Relaxed surfaces of CsNiCuP2 (I-4m2)

Miller indices refer to the conventional cell with roughly a = 3.9 Å, c = 14.6 Å. A slab's termination, or an adsorbate's site, needn't be the most stable one. Unless it was free, the lattice is the bulk crystal's, which may come from another functional.

A (001) slab (4 Cs, 4 Cu, 4 Ni and 8 P atoms), relaxed in r2SCAN:
20
Lattice="5.5919 0 0 0 5.5919 0 0 0 30.1813" pbc="T T F"
Cs 0 0 8.513
P 2.796 0 10.546
P 0 2.796 10.546
Ni 1.411 1.411 11.632
Cu 4.165 1.426 11.631
Cu 1.426 4.165 11.631
Ni 4.181 4.181 11.632
P 0 0 12.653
P 2.796 2.796 12.773
Cs 2.796 0 15.091
Cs 0 2.796 15.091
P 2.796 2.796 17.409
P 0 0 17.528
Ni 4.181 1.411 18.549
Ni 1.411 4.181 18.549
Cu 1.426 1.426 18.55
Cu 4.165 4.165 18.55
P 2.796 0 19.636
P 0 2.796 19.636
Cs 0 0 21.669

A (001) slab with Cs beyond the crystal's formula (3 Cs, 2 Cu, 2 Ni and 4 P atoms), relaxed in r2SCAN:
11
Lattice="3.9541 0 0 0 3.9541 0 0 0 30.1813" pbc="T T F"
Cs 0 0 8.5
P 1.977 1.977 10.503
Cu 1.977 0 11.615
Ni 0 1.977 11.635
P 0 0 12.712
Cs 1.977 1.977 15.091
P 0 0 17.47
Ni 1.977 0 18.547
Cu 0 1.977 18.567
P 1.977 1.977 19.678
Cs 0 0 21.681
